Relaxed structures from a DFT study of these cases:
- tricarbonyl(trimethylenemethane)ruthenium adsorbed on a full inhibitor layer of pivalic acid (bound by tBuCOOH + OH* → C5H9O2* + H2O; 2.8 per nm²) on amorphous SiO2 with 4.1 OH per nm²
- the reaction [C5H9O2]* + Ru(tmm)(CO)3 → [C5H9O2]Ru(tmm)(CO)2* + CO (Ru(tmm)(CO)3 = tricarbonyl(trimethylenemethane)ruthenium) at a full inhibitor layer of pivalic acid (bound by tBuCOOH + OH* → C5H9O2* + H2O; 2.8 per nm²) on amorphous SiO2 with 4.1 OH per nm²
- the reaction O-H* + Ru(tmm)(CO)3 → O-Ru(CO)3(tmm·H)* (Ru(tmm)(CO)3 = tricarbonyl(trimethylenemethane)ruthenium) at a full inhibitor layer of pivalic acid (bound by tBuCOOH + OH* → C5H9O2* + H2O; 2.8 per nm²) on amorphous SiO2 with 4.1 OH per nm²
- the reaction Ru(tmm)(CO)3 → Ru(tmm)(CO)2* + CO (Ru(tmm)(CO)3 = tricarbonyl(trimethylenemethane)ruthenium) at a full inhibitor layer of pivalic acid (bound by tBuCOOH + OH* → C5H9O2* + H2O; 2.8 per nm²) on amorphous SiO2 with 4.1 OH per nm²
- tricarbonyl(trimethylenemethane)ruthenium adsorbed on a full inhibitor layer of pivalic acid (bound by tBuCOOH + OH* → C5H9O2* + H2O; 2.8 per nm²), less one molecule per cell, on amorphous SiO2 with 4.1 OH per nm²
- the reaction O-H* + Ru(tmm)(CO)3 → O-Ru(CO)3(tmm·H)* (Ru(tmm)(CO)3 = tricarbonyl(trimethylenemethane)ruthenium) at a full inhibitor layer of pivalic acid (bound by tBuCOOH + OH* → C5H9O2* + H2O; 2.8 per nm²), less one molecule per cell, on amorphous SiO2 with 4.1 OH per nm²
- the reaction [C5H9O2]* + Ru(tmm)(CO)3 → [C5H9O2]Ru(tmm)(CO)2* + CO (Ru(tmm)(CO)3 = tricarbonyl(trimethylenemethane)ruthenium) at a full inhibitor layer of pivalic acid (bound by tBuCOOH + OH* → C5H9O2* + H2O; 2.8 per nm²), less one molecule per cell, on amorphous SiO2 with 4.1 OH per nm²
- the reaction Ru(tmm)(CO)3 → Ru(tmm)(CO)2* + CO (Ru(tmm)(CO)3 = tricarbonyl(trimethylenemethane)ruthenium) at a full inhibitor layer of pivalic acid (bound by tBuCOOH + OH* → C5H9O2* + H2O; 2.8 per nm²), less one molecule per cell, on amorphous SiO2 with 4.1 OH per nm²

They can include metastable forms and reference structures, such as a clean host or a free molecule. Learned potentials proposed many of the starting structures, and made any amorphous part.

A slab (C21H42O65RuSi29), relaxed in r2SCAN+rVV10 with the first 34 atoms held:
158
Lattice="12.0481 0 0 -0.1842 12.0409 0 0 0 30" pbc="T T F"
H 6.495 8.504 6
H 1.397 2.37 6.221
H 5.891 4.253 6.189
H 11.44 11.547 6.235
O 0.269 11.591 6.618
O 0.771 2.226 6.933
O 8.161 3.645 7.092
H 10.633 4.226 7.212
Si 6.606 3.958 7.436
Si 6.571 8.685 7.449
Si 0.771 0.764 7.654
O 7.192 10.182 7.744
H 2.94 4.14 7.884
Si 9.444 3.98 8.027
O 5.941 2.668 8.148
O 7.549 7.546 8.092
O 5.076 8.57 8.086
O 2.237 0.405 8.21
O 6.488 5.182 8.481
O 9.145 0.083 8.704
O 11.695 0.874 8.784
O 9.067 5.368 8.81
O 3.884 10.753 8.875
O 9.703 2.679 8.951
Si 7.654 6.183 8.968
Si 7.948 10.878 9.001
Si 3.326 0.06 9.346
Si 10.2 1.178 9.301
Si 4.285 9.267 9.312
O 8.806 9.659 9.647
O 2.968 8.441 9.835
O 6.863 11.426 10.101
O 5.329 9.28 10.562
O 2.308 11.819 10.685
Si 3.001 4.302 9.335
O 2.983 5.897 9.479
O 4.472 1.166 9.657
Si 5.354 2.521 9.659
O 4.376 3.753 9.984
O 1.797 3.603 10.166
O 7.317 6.453 10.519
Si 2.841 7.029 10.592
O 6.537 2.636 10.777
O 10.331 1.1 10.907
Si 9.191 9.482 11.217
O 1.408 6.804 11.329
O 10.668 10.023 11.483
O 11.735 3.271 11.573
O 4.137 7.031 11.582
Si 1.305 3.316 11.687
O 9.011 7.973 11.741
Si 7.088 11.497 11.701
O 9.044 3.174 11.787
Si 10.457 2.36 11.931
Si 4.983 8.391 11.923
Si 7.598 2.456 11.983
Si 7.685 7.061 11.961
Si 2.007 0.295 12.137
O 7.925 0.874 12.069
O 8.158 10.363 12.107
O 1.979 1.931 12.222
O 0.305 11.842 12.285
O 6.422 7.936 12.52
O 1.689 4.58 12.666
O 5.829 11.312 12.693
Si 1.168 6.124 12.792
Si 11.437 10.628 12.77
O 4.011 9.238 12.892
O 8.058 5.901 13.01
O 2.773 11.598 13.217
O 0.293 9.388 13.277
O 10.736 1.817 13.424
O 11.705 6.12 13.416
O 7.056 2.824 13.473
O 1.922 7.188 13.777
O 10.347 11.234 13.843
Si 3.37 10.287 13.958
H 7.856 10.197 14.196
Si 1.15 8.522 14.346
Si 5.927 11.309 14.344
Si 10.251 0.684 14.454
Si 8.532 5.767 14.548
O 8.719 1.047 14.808
Si 7.335 1.888 14.775
O 9.198 4.319 14.789
O 7.174 10.413 14.842
O 6.165 0.792 14.862
Si 11.261 6.604 14.927
O 9.672 6.883 14.902
O 2.287 9.515 14.889
O 4.556 10.732 14.946
O 0.971 0.22 15.165
H 5.445 7.917 15.254
O 7.184 6.166 15.4
O 0.027 7.94 15.367
H 9.194 3.912 15.692
H 4.436 6.567 15.798
O 10.992 0.773 15.925
H 11.272 4.633 16.029
C 0.236 0.392 16.107
O 7.183 2.774 16.143
O 11.704 5.494 16.057
C 4.961 7.469 16.122
H 4.224 8.174 16.505
C 7.064 6.216 16.748
H 7.265 8.875 16.771
O 9.171 3.028 17.109
H 2.286 11.218 17.098
C 8.004 2.717 17.219
C 5.976 7.16 17.221
H 2.618 0.923 17.353
H 0.024 10.065 17.363
H 6.886 0.285 17.47
O 7.814 5.598 17.468
C 0.592 0.171 17.559
C 6.725 8.45 17.618
C 2.106 0.019 17.687
H 5.309 2.244 17.722
C 1.584 7.451 17.862
O 2.198 8.429 17.859
H 10.666 11.003 17.908
H 5.991 9.187 17.951
C 11.751 10.907 17.979
H 0.543 2.279 18.102
C 1.914 4.677 18.127
H 8.491 0.318 18.232
O 2.777 3.913 18.201
H 4.714 5.679 18.191
Ru 0.523 5.94 18.184
C 7.453 0.644 18.332
H 11.051 1.45 18.332
H 9.9 6.945 18.255
C 0.084 1.338 18.409
H 7.425 8.255 18.433
C 7.359 2.18 18.472
C 5.287 6.571 18.451
C 5.892 2.603 18.569
H 5.802 3.688 18.615
H 10.143 4.508 18.619
H 2.178 11.884 18.733
C 10.771 7.102 18.883
H 4.593 7.307 18.86
H -0.034 10.684 19.015
H 7.03 0.187 19.228
C 11.007 4.716 19.238
H 6.015 6.307 19.218
H 10.986 8.124 19.173
H 0.349 1.162 19.454
H 5.462 2.188 19.482
H 9.182 2.332 19.65
C 8.139 2.645 19.698
C 11.203 6.039 19.727
H 8.115 3.733 19.782
H 11.402 3.886 19.811
C 0.466 6.248 20.302
H 7.689 2.216 20.594
H 0.736 7.249 20.619
H 0.905 5.447 20.885

A slab (C22H42O66RuSi29), relaxed in r2SCAN+rVV10 with the first 34 atoms held:
160
Lattice="12.0481 0 0 -0.1842 12.0409 0 0 0 30" pbc="T T F"
H 6.495 8.504 6
H 1.397 2.37 6.221
H 5.891 4.253 6.189
H 11.44 11.547 6.236
O 0.269 11.591 6.618
O 0.771 2.226 6.933
O 8.161 3.645 7.092
H 10.633 4.226 7.212
Si 6.606 3.958 7.436
Si 6.571 8.685 7.449
Si 0.771 0.764 7.654
O 7.192 10.182 7.744
H 2.94 4.14 7.884
Si 9.444 3.98 8.027
O 5.941 2.668 8.148
O 7.549 7.546 8.092
O 5.076 8.57 8.086
O 2.237 0.405 8.21
O 6.488 5.182 8.481
O 9.145 0.083 8.704
O 11.695 0.874 8.784
O 9.067 5.368 8.81
O 3.884 10.753 8.875
O 9.703 2.679 8.951
Si 7.654 6.183 8.968
Si 7.948 10.878 9.001
Si 3.326 0.06 9.346
Si 10.2 1.178 9.301
Si 4.285 9.267 9.312
O 8.806 9.659 9.647
O 2.968 8.441 9.835
O 6.863 11.426 10.101
O 5.329 9.28 10.562
O 2.308 11.819 10.685
Si 3.007 4.303 9.335
O 2.998 5.897 9.481
O 4.47 1.165 9.659
Si 5.358 2.518 9.664
O 4.381 3.751 9.985
O 1.802 3.6 10.164
O 7.323 6.452 10.523
Si 2.844 7.029 10.593
O 6.526 2.618 10.802
O 10.333 1.097 10.898
Si 9.186 9.481 11.218
O 1.412 6.803 11.323
O 10.663 10.034 11.477
O 11.731 3.279 11.559
O 4.136 7.038 11.589
Si 1.3 3.327 11.684
O 9.013 7.974 11.743
Si 7.088 11.503 11.701
O 9.036 3.18 11.762
Si 10.449 2.369 11.906
Si 4.987 8.394 11.925
Si 7.603 2.449 12
Si 7.692 7.056 11.97
Si 2.001 0.3 12.13
O 7.945 0.868 12.08
O 8.146 10.355 12.107
O 1.968 1.933 12.222
O 0.304 11.85 12.343
O 6.423 7.934 12.522
O 1.698 4.583 12.66
O 5.818 11.343 12.686
Si 1.17 6.129 12.79
Si 11.431 10.609 12.773
O 4.018 9.257 12.89
O 8.063 5.907 13.027
O 0.309 9.382 13.257
O 2.738 11.617 13.251
O 10.715 1.78 13.369
O 11.712 6.135 13.399
O 7.1 2.805 13.506
O 1.937 7.194 13.77
O 10.354 11.211 13.859
Si 3.366 10.292 13.958
H 7.812 10.146 14.157
Si 1.141 8.512 14.349
Si 5.927 11.328 14.337
Si 10.295 0.677 14.444
Si 8.569 5.747 14.558
Si 7.399 1.888 14.822
O 9.178 4.272 14.753
O 7.152 10.397 14.813
O 6.218 0.795 14.882
O 8.787 1.039 14.889
O 9.703 6.852 14.916
O 2.278 9.524 14.888
O 4.542 10.774 14.939
Si 11.302 6.555 14.953
H 4.794 5.544 15.085
H 5.436 7.965 15.332
O 7.188 6.049 15.408
O 0.025 7.945 15.365
O 11.759 2.901 15.685
H 9.38 3.952 15.66
O 11.301 0.725 15.758
H 2.445 0.842 15.915
H 11.786 4.526 15.913
O 11.773 5.494 16.049
C 11.962 1.82 16.189
O 7.255 2.753 16.201
C 4.608 5.48 16.157
H 3.552 5.696 16.337
C 5.204 7.909 16.396
H 4.808 4.457 16.486
H 4.15 8.157 16.539
H 1.225 11.586 16.544
C 6.927 6.189 16.713
C 1.904 0.483 16.795
H 2.16 3.238 16.82
C 8.776 9.154 16.819
O 9.618 9.905 16.757
C 5.457 6.493 16.944
H 5.809 8.653 16.917
O 9.216 3.086 17.214
H 7.107 0.119 17.267
C 0.9 1.533 17.297
C 8.089 2.652 17.279
O 7.819 6.073 17.536
H 2.637 0.285 17.58
H 5.434 1.967 17.744
C 1.62 2.825 17.673
H 10.83 7.146 17.783
H 8.721 0.173 18.001
H 0.921 3.584 18.029
H 11.644 0.059 18.245
C 7.669 0.422 18.152
C 5.086 6.433 18.42
C 0.117 0.983 18.499
C 7.495 1.924 18.463
H 2.338 2.62 18.469
H 4.015 6.617 18.52
C 6.009 2.253 18.625
H 10.517 4.808 18.557
H 11.437 1.716 18.85
H 5.862 3.319 18.811
C 10.6 7.481 18.786
H 5.302 5.455 18.851
H 5.617 7.183 19.002
H 10.774 8.528 19.001
H 7.117 11.885 19
H 0.814 0.776 19.313
H 5.619 1.707 19.486
H 9.317 1.994 19.639
C 10.334 5.194 19.552
Ru 8.631 6.688 19.576
C 8.268 2.277 19.728
C 7.772 8.344 19.744
H 8.222 3.347 19.928
C 10.679 6.541 19.851
O 7.323 9.391 19.934
H 10.307 4.474 20.36
H 7.837 1.743 20.575
C 7.422 5.757 20.669
C 10.115 7.026 21.09
O 6.74 5.22 21.429
H 10.264 8.067 21.351
H 10.055 6.345 21.931

A slab (C21H42O65RuSi29), relaxed in r2SCAN+rVV10 with the first 34 atoms held:
158
Lattice="12.0481 0 0 -0.1842 12.0409 0 0 0 30" pbc="T T F"
H 6.495 8.504 6
H 1.397 2.37 6.221
H 5.891 4.253 6.189
H 11.44 11.547 6.236
O 0.269 11.591 6.618
O 0.771 2.226 6.933
O 8.161 3.645 7.092
H 10.633 4.226 7.212
Si 6.606 3.958 7.436
Si 6.571 8.685 7.449
Si 0.771 0.764 7.654
O 7.192 10.182 7.744
H 2.94 4.14 7.884
Si 9.444 3.98 8.027
O 5.941 2.668 8.148
O 7.549 7.546 8.092
O 5.076 8.57 8.086
O 2.237 0.405 8.21
O 6.488 5.182 8.481
O 9.145 0.083 8.704
O 11.695 0.874 8.784
O 9.067 5.368 8.81
O 3.884 10.753 8.875
O 9.703 2.679 8.951
Si 7.654 6.183 8.968
Si 7.948 10.878 9.001
Si 3.326 0.06 9.346
Si 10.2 1.178 9.301
Si 4.285 9.267 9.312
O 8.806 9.659 9.647
O 2.968 8.441 9.835
O 6.863 11.426 10.101
O 5.329 9.28 10.562
O 2.308 11.819 10.685
Si 3.008 4.303 9.336
O 2.997 5.897 9.484
O 4.469 1.166 9.66
Si 5.36 2.517 9.667
O 4.383 3.752 9.985
O 1.805 3.602 10.167
O 7.309 6.47 10.51
Si 2.844 7.03 10.597
O 6.519 2.614 10.815
O 10.336 1.097 10.897
Si 9.192 9.485 11.214
O 1.413 6.805 11.328
O 10.667 10.045 11.466
O 11.729 3.281 11.554
O 4.137 7.039 11.592
Si 1.298 3.328 11.686
O 9.023 7.976 11.733
Si 7.093 11.495 11.707
O 9.031 3.175 11.762
Si 10.448 2.37 11.902
Si 4.993 8.392 11.926
Si 7.602 2.438 12.009
Si 7.7 7.06 11.952
Si 2.007 0.303 12.131
O 7.953 0.861 12.076
O 8.154 10.352 12.109
O 1.971 1.936 12.225
O 0.311 11.854 12.346
O 6.431 7.927 12.523
O 1.688 4.584 12.666
O 5.842 11.335 12.718
Si 1.156 6.128 12.792
Si 11.441 10.609 12.764
O 4.027 9.253 12.897
O 8.097 5.88 12.959
O 0.316 9.376 13.231
O 2.748 11.617 13.247
O 10.723 1.777 13.362
O 11.692 6.14 13.39
O 7.109 2.775 13.525
O 1.921 7.186 13.782
O 10.374 11.202 13.866
Si 3.37 10.291 13.959
Si 1.127 8.511 14.343
H 7.852 10.139 14.255
Si 10.326 0.674 14.441
Si 5.945 11.306 14.373
Si 8.572 5.682 14.492
H 4.744 5.695 14.564
O 9.233 4.229 14.656
Si 7.431 1.866 14.844
O 6.254 0.772 14.928
O 8.818 1.015 14.9
Si 11.272 6.555 14.944
O 9.66 6.814 14.919
O 2.266 9.525 14.879
O 7.139 10.344 14.869
O 4.54 10.771 14.949
O 7.127 5.885 15.269
O -0.015 7.956 15.342
H 5.47 8.003 15.257
O 11.865 2.898 15.631
H 9.454 3.906 15.561
C 4.471 5.446 15.589
O 11.346 0.734 15.743
H 2.594 1.306 15.734
H 4.662 4.382 15.749
H 3.4 5.624 15.711
H 11.802 4.535 15.894
O 11.754 5.499 16.04
C -0.009 1.821 16.151
O 7.319 2.743 16.223
C 5.067 7.795 16.25
H 1.599 11.823 16.157
H 4.004 8.043 16.255
C 2.145 0.733 16.548
C 6.72 6.035 16.528
C 5.229 6.306 16.612
H 2.012 3.44 17.008
H 5.572 8.442 16.969
O 9.338 3.165 17.092
C 1.009 1.522 17.228
H 2.923 0.522 17.284
C 8.212 2.752 17.256
H 9.931 7.798 17.306
O 7.525 5.996 17.443
H 6.857 0.407 17.55
C 1.542 2.839 17.788
H 5.583 2.545 18.049
C 4.681 6.042 18.011
H -0.172 11.763 17.952
H 8.545 0.227 18.067
H 3.652 6.401 18.061
H 0.742 3.434 18.233
H 4.675 4.976 18.237
C 0.378 0.673 18.337
C 7.576 0.657 18.331
H 10.382 5.548 18.338
C 9.743 8.171 18.305
H 9.644 9.245 18.408
C 7.677 2.181 18.545
H 2.286 2.63 18.558
H 11.597 1.203 18.809
C 6.293 2.763 18.848
H 5.259 6.554 18.778
H 6.357 3.842 18.988
H 1.129 0.469 19.102
H 7.24 0.191 19.259
C 10.168 5.993 19.303
Ru 8.14 6.997 19.363
C 10.166 7.41 19.432
H 9.623 2.058 19.502
C 6.912 8.408 19.467
O 6.256 9.349 19.603
C 8.643 2.499 19.682
H 5.92 2.326 19.776
H 8.769 3.577 19.791
H 10.401 5.397 20.178
H 8.247 2.098 20.615
C 7.29 5.899 20.633
C 9.593 7.876 20.677
H 9.48 8.944 20.824
O 6.825 5.273 21.483
H 9.788 7.307 21.578
